Relaxed surfaces of Mn3N (P6322)

Miller indices refer to the conventional cell with roughly a = 4.8 Å, c = 4.5 Å. A slab's termination, or an adsorbate's site, needn't be the most stable one. Unless it was free, the lattice is the bulk crystal's, which may come from another functional.

A (11-21) slab (60 Mn and 20 N atoms), relaxed in r2SCAN:
80
Lattice="8.5913 0 0 0 10.2978 0 0 0 24.9568" pbc="T T F"
N 2.92 0.951 7.463
Mn 1.333 4.433 8.044
Mn 7.165 4.426 7.98
Mn 2.861 9.507 7.979
Mn 5.695 9.562 8.009
Mn 4.394 4.421 8.076
Mn 0.031 9.51 8.097
N 5.736 3.011 8.158
N 1.409 8.147 8.152
Mn 4.379 1.591 8.331
Mn 1.417 1.576 8.351
Mn 5.737 6.715 8.358
Mn 7.095 1.62 8.483
Mn 0.035 6.733 8.491
Mn 2.788 6.784 8.477
N 2.901 4.997 9.175
N 7.206 10.153 9.247
Mn 0.001 3.239 10.13
Mn 2.874 3.247 10.114
Mn 5.738 3.284 10.106
Mn 4.287 8.405 10.09
Mn 1.43 8.451 10.11
Mn 7.139 8.394 10.153
N 1.412 1.874 10.344
N 5.701 7.019 10.36
Mn 2.866 0.499 10.581
Mn 5.71 0.455 10.551
Mn 8.579 0.477 10.604
Mn 1.438 5.587 10.562
Mn 4.279 5.614 10.601
Mn 7.152 5.644 10.558
N 7.198 3.876 11.394
N 2.902 9.019 11.392
Mn 4.29 2.146 12.249
Mn 7.148 2.117 12.25
Mn 2.845 7.263 12.238
Mn 1.439 2.164 12.282
Mn -0.001 7.295 12.251
Mn 5.721 7.312 12.291
N 5.696 0.743 12.476
N 1.401 5.879 12.481
Mn 2.852 4.505 12.707
Mn 5.735 4.458 12.675
Mn 8.585 4.476 12.708
Mn 1.426 9.607 12.665
Mn 4.295 9.624 12.706
Mn 7.141 9.656 12.719
N 2.903 2.746 13.562
N 7.198 7.901 13.564
Mn 2.856 0.978 14.398
Mn 5.734 1.035 14.395
Mn 8.575 1.008 14.356
Mn 4.283 6.145 14.353
Mn 7.161 6.123 14.376
Mn 1.414 6.167 14.406
N 5.707 4.747 14.613
N 1.405 9.901 14.597
Mn 4.296 3.382 14.827
Mn 7.17 3.375 14.843
Mn 2.844 8.526 14.804
Mn 5.726 8.469 14.846
Mn 1.443 3.338 14.85
Mn 8.583 8.514 14.867
N 2.912 6.767 15.71
N 7.198 1.626 15.781
Mn 2.8 5.002 16.475
Mn 7.084 10.137 16.48
Mn 4.331 10.187 16.465
Mn 0.083 5.032 16.626
Mn 5.713 5.047 16.605
Mn 1.442 10.206 16.598
N 1.441 3.611 16.799
N 5.705 8.774 16.805
Mn 0.098 2.201 16.881
Mn 5.63 2.189 16.913
Mn 1.4 7.359 16.949
Mn 4.327 7.41 16.86
Mn 2.87 2.196 16.976
Mn 7.157 7.414 16.977
N 7.216 5.672 17.493

A (11-21) slab (60 Mn and 20 N atoms), relaxed in r2SCAN with the first 32 atoms held:
80
Lattice="8.5913 0 0 0 10.2978 0 0 0 24.1168" pbc="T T F"
N 7.194 3.879 10.571
N 2.898 9.028 10.571
Mn 4.296 2.142 11.417
Mn 7.16 2.111 11.411
Mn 1.431 2.164 11.439
Mn 0 7.291 11.417
Mn 2.865 7.26 11.411
Mn 5.726 7.313 11.439
N 5.693 0.737 11.638
N 1.397 5.886 11.638
Mn 5.726 4.458 11.838
Mn 1.431 9.607 11.838
Mn 0 4.48 11.86
Mn 2.865 4.511 11.866
Mn 4.296 9.629 11.86
Mn 7.16 9.66 11.866
N 2.898 2.743 12.706
N 7.194 7.892 12.706
Mn 2.865 0.974 13.546
Mn 7.16 6.123 13.546
Mn 0 1.005 13.552
Mn 5.726 1.028 13.574
Mn 1.431 6.177 13.574
Mn 4.296 6.154 13.552
N 5.693 4.749 13.774
N 1.397 9.898 13.774
Mn 1.431 3.322 13.973
Mn 4.296 3.344 13.996
Mn 7.16 3.375 14.001
Mn 0 8.493 13.996
Mn 2.865 8.524 14.001
Mn 5.726 8.471 13.973
Mn 1.366 4.423 7.174
Mn 4.35 4.378 7.215
Mn 7.157 4.431 7.153
Mn 0.054 9.527 7.215
Mn 2.861 9.58 7.153
Mn 5.661 9.572 7.174
N 5.726 3.005 7.308
N 1.43 8.154 7.308
Mn 1.432 1.562 7.517
Mn 5.728 6.711 7.517
Mn 7.093 1.627 7.633
Mn 2.797 6.776 7.633
Mn 4.344 1.58 7.652
Mn 0.048 6.729 7.652
N 2.906 4.998 8.359
N 7.201 10.147 8.359
Mn 2.852 3.241 9.282
Mn 8.584 3.25 9.274
Mn 5.741 3.3 9.263
Mn 1.445 8.449 9.263
Mn 4.288 8.399 9.274
Mn 7.148 8.39 9.282
N 1.408 1.87 9.513
N 5.704 7.019 9.513
Mn 5.742 0.439 9.721
Mn 2.864 0.5 9.724
Mn 1.447 5.588 9.721
Mn 7.159 5.649 9.724
Mn 8.578 0.463 9.753
Mn 4.282 5.612 9.753
N 7.205 1.616 14.915
N 2.91 6.765 14.915
Mn 2.803 4.98 15.629
Mn 7.098 10.129 15.629
Mn 0.075 5.024 15.783
Mn 5.731 5.033 15.773
Mn 1.435 10.182 15.773
Mn 4.37 10.173 15.783
N 1.434 3.61 15.936
N 5.729 8.759 15.936
Mn 0.083 2.222 16.017
Mn 4.379 7.371 16.017
Mn 5.667 2.193 16.101
Mn 2.885 2.261 16.125
Mn 1.371 7.342 16.101
Mn 7.18 7.409 16.125
N 2.925 0.526 16.669
N 7.221 5.675 16.669

A (10-11) slab (48 Mn and 16 N atoms, net moment 0.9 μB), relaxed in r2SCAN with the first 26 atoms held:
64
Lattice="6.6381 0 0 3.1123 9.2078 0 0 0 26.6433" pbc="T T F"
Mn 6.428 1.835 11.235
Mn 4.665 6.439 11.235
N 1.192 3.226 11.512
N 6.067 7.83 11.512
Mn 4.329 0.073 11.828
Mn 2.566 4.677 11.828
N 6.273 0.023 12.052
N 4.511 4.627 12.052
Mn 6.455 4.514 12.251
Mn 4.692 9.118 12.251
Mn 4.37 2.759 12.817
Mn 2.607 7.363 12.817
Mn 1.539 2.564 13.322
Mn 6.414 7.168 13.322
Mn 6.119 0.818 13.874
Mn 4.356 5.422 13.874
Mn 3.315 0.644 14.326
Mn 8.191 5.247 14.326
N 4.717 2.034 14.603
N 2.954 6.638 14.603
Mn 6.092 3.485 14.919
Mn 4.329 8.089 14.919
N 1.398 3.435 15.143
N 6.273 8.039 15.143
Mn 3.343 3.322 15.342
Mn 8.218 7.926 15.342
Mn 7.808 4.639 7.171
Mn 5.762 3.186 7.905
Mn 4.017 7.683 7.938
Mn 7.888 7.585 8.223
Mn 2.993 3.016 8.264
N 4.327 4.392 8.441
N 9.211 9.013 8.377
Mn 0.809 1.245 8.734
Mn 5.691 5.761 8.718
N 2.757 1.232 8.949
N 7.627 5.789 8.88
Mn 4.704 1.063 9.095
Mn 2.944 5.624 9.106
Mn 5.757 8.554 9.656
Mn 7.497 3.925 9.763
Mn 2.863 8.4 10.227
Mn 4.632 3.761 10.261
Mn 2.603 1.98 10.8
Mn 7.459 6.582 10.779
Mn 1.253 1.547 15.933
Mn 6.157 6.147 15.878
Mn 5.053 1.392 16.395
Mn 3.325 5.985 16.414
Mn 7.89 4.21 16.958
Mn 6.065 8.836 16.959
Mn 3.333 8.656 17.507
Mn 5.082 3.974 17.575
N 1.611 0.849 17.718
N 6.494 5.446 17.664
Mn 2.929 2.317 17.979
Mn 7.929 6.826 17.976
N 4.853 2.137 18.283
Mn 5.128 6.697 18.323
N 3.204 6.866 18.27
Mn 6.777 2.014 18.364
Mn 4.718 0.246 18.859
Mn 3.069 5.017 19.021
Mn 6.889 4.759 19.505

A (10-10) slab (24 Mn and 8 N atoms), relaxed in r2SCAN:
32
Lattice="4.5453 0 0 0 4.8378 0 0 0 30.0286" pbc="T T F"
Mn 4.541 1.53 7.213
Mn 2.277 3.307 7.213
N 1.136 0 7.32
Mn 2.34 0.876 8.497
Mn 4.478 3.962 8.497
N 3.409 0 9.942
Mn 0.037 1.562 10.028
Mn 2.235 3.276 10.028
Mn 2.308 0.847 11.413
Mn 4.51 3.991 11.413
N 1.136 2.419 11.471
Mn 0.003 1.558 12.863
Mn 2.27 3.28 12.863
Mn 2.242 0.849 14.297
N 3.409 2.419 14.261
Mn 0.03 3.989 14.297
Mn 4.515 1.57 15.732
Mn 2.303 3.268 15.732
N 1.136 0 15.768
Mn 2.276 0.861 17.165
Mn 4.542 3.976 17.165
N 3.409 0 18.558
Mn 0.036 1.572 18.616
Mn 2.237 3.266 18.616
Mn 2.31 0.857 20.001
Mn 4.508 3.981 20.001
N 1.136 2.419 20.086
Mn 0.068 1.542 21.532
Mn 2.205 3.295 21.532
N 3.409 2.419 22.708
Mn 2.268 0.889 22.815
Mn 0.005 3.949 22.815

A (11-22) slab (48 Mn and 16 N atoms), relaxed in r2SCAN:
64
Lattice="6.6381 0 0 0 8.5913 0 0 0 26.4151" pbc="T T F"
Mn 3.974 5.744 7.114
N 2.572 1.426 7.342
Mn 4.021 2.818 7.271
Mn 4.009 8.589 7.404
N 5.914 2.893 7.545
Mn 1.193 2.858 7.602
Mn 1.232 0.031 7.749
Mn 1.101 5.703 7.669
Mn 5.771 1.411 8.734
Mn 5.718 4.32 8.755
Mn 5.679 7.108 8.821
N 0.969 7.187 9.043
N 4.318 5.689 9.122
Mn 2.875 1.446 9.321
Mn 2.903 4.312 9.296
Mn 2.923 7.112 9.326
Mn 0.791 2.884 10.518
Mn 0.832 5.731 10.487
Mn 0.82 8.576 10.51
N 6.074 1.409 10.705
N 2.741 2.917 10.704
Mn 4.671 0.004 10.935
Mn 4.688 2.86 10.913
Mn 4.664 5.724 11.019
Mn 2.603 1.432 12.087
Mn 2.602 4.313 12.131
Mn 2.574 7.16 12.165
N 1.194 5.704 12.412
N 4.52 7.201 12.375
Mn 6.401 1.442 12.638
Mn 6.428 4.305 12.628
Mn 6.459 7.171 12.634
Mn 4.356 0.009 13.788
Mn 4.325 2.875 13.781
Mn 4.383 5.737 13.777
N 2.952 1.408 14.003
N 6.264 2.905 14.04
Mn 1.572 2.864 14.25
Mn 1.544 0.017 14.284
Mn 1.543 5.728 14.328
Mn 6.12 1.427 15.396
Mn 6.114 4.299 15.481
Mn 6.097 7.155 15.502
N 4.71 5.704 15.71
N 1.405 7.213 15.711
Mn 3.314 1.435 15.928
Mn 3.326 4.279 15.904
Mn 3.355 7.179 15.897
Mn 1.243 0.015 17.12
Mn 1.222 2.815 17.09
Mn 1.271 5.741 17.094
N 6.466 1.391 17.293
N 3.176 2.891 17.372
Mn 5.104 2.811 17.593
Mn 5.065 0.023 17.66
Mn 5.012 5.705 17.681
Mn 3.045 1.407 18.746
Mn 2.913 4.326 18.667
Mn 2.952 7.153 18.813
N 4.869 7.187 18.87
Mn 0.137 4.292 19.01
N 1.573 5.72 19.073
Mn 0.124 7.112 19.143
Mn 0.171 1.447 19.301

A (20-21) slab (72 Mn and 24 N atoms, net moment 0.5 μB), relaxed in r2SCAN with the first 34 atoms held:
96
Lattice="9.8597 0 0 2.3738 10.0205 0 0 0 25.7528" pbc="T T F"
Mn 0.894 0.301 10.964
Mn 5.824 0.301 10.964
Mn 4.163 7.674 11.199
Mn 9.093 7.674 11.199
Mn 3.323 4.985 11.596
Mn 8.253 4.985 11.596
N 2.525 8.68 11.731
N 7.455 8.68 11.731
Mn 4.218 2.393 11.856
Mn 9.148 2.393 11.856
N 4.961 6.041 12.019
N 9.89 6.041 12.019
Mn 5.761 9.676 12.213
Mn 10.691 9.676 12.213
Mn 1.725 7.052 12.469
Mn 6.655 7.052 12.469
Mn 5.824 4.424 12.876
Mn 10.754 4.424 12.876
Mn 1.789 1.777 13.111
Mn 6.719 1.777 13.111
Mn 3.323 9.108 13.508
Mn 8.253 9.108 13.508
N 5.082 2.783 13.644
N 10.011 2.783 13.644
Mn 4.218 6.516 13.768
Mn 9.148 6.516 13.768
N 2.587 0.144 13.931
N 7.517 0.144 13.931
Mn 3.388 3.779 14.125
Mn 8.317 3.779 14.125
Mn 4.281 1.155 14.381
Mn 9.211 1.155 14.381
Mn 5.824 8.548 14.789
Mn 10.754 8.548 14.789
Mn 3.262 2.185 7.289
Mn 11.321 9.415 7.522
Mn 6.483 9.453 7.525
N 2.536 0.455 7.867
N 7.415 0.368 7.996
Mn 1.571 4.2 7.976
Mn 6.33 4.211 7.996
Mn 5.642 6.811 7.983
Mn 10.57 6.775 7.993
N 2.386 7.836 8.152
N 7.318 7.84 8.179
Mn 0.852 1.424 8.343
Mn 5.813 1.375 8.377
Mn 4.049 8.861 8.544
Mn 8.991 8.804 8.614
Mn 3.215 6.217 8.963
Mn 8.117 6.212 8.968
Mn 4.124 3.466 9.322
Mn 9.1 3.537 9.357
Mn 8.211 0.858 9.722
N 7.475 4.548 9.727
Mn 3.289 0.833 9.754
N 2.565 4.562 9.779
Mn 11.581 8.293 9.945
Mn 6.63 8.305 9.955
N 4.968 1.9 10.119
N 9.883 1.905 10.101
Mn 10.688 5.545 10.312
Mn 5.759 5.561 10.319
Mn 6.637 2.948 10.536
Mn 1.72 2.944 10.562
Mn 1.789 5.899 14.978
Mn 6.723 5.877 15.03
Mn 0.931 3.228 15.423
Mn 5.875 3.202 15.411
N 5.102 6.913 15.551
N 10.014 6.917 15.638
Mn 1.88 0.635 15.669
Mn 6.823 0.632 15.673
N 2.592 4.253 15.845
N 7.523 4.247 15.886
Mn 8.275 7.901 15.987
Mn 3.389 7.953 16.035
Mn 4.24 5.313 16.204
Mn 9.184 5.285 16.253
Mn 8.353 2.622 16.75
Mn 3.463 2.665 16.72
Mn 4.349 0.057 16.973
Mn 9.293 0.013 17.081
Mn 5.983 7.329 17.314
Mn 10.94 7.346 17.301
N 2.741 1.037 17.489
N 7.645 0.966 17.524
Mn 6.555 4.731 17.609
Mn 1.83 4.769 17.624
N 7.482 8.436 17.642
N 2.659 8.344 17.849
Mn 1.048 2.006 17.909
Mn 5.963 1.951 17.936
Mn 9.098 9.351 18.008
Mn 4.25 9.44 18.065
Mn 3.581 6.679 18.48
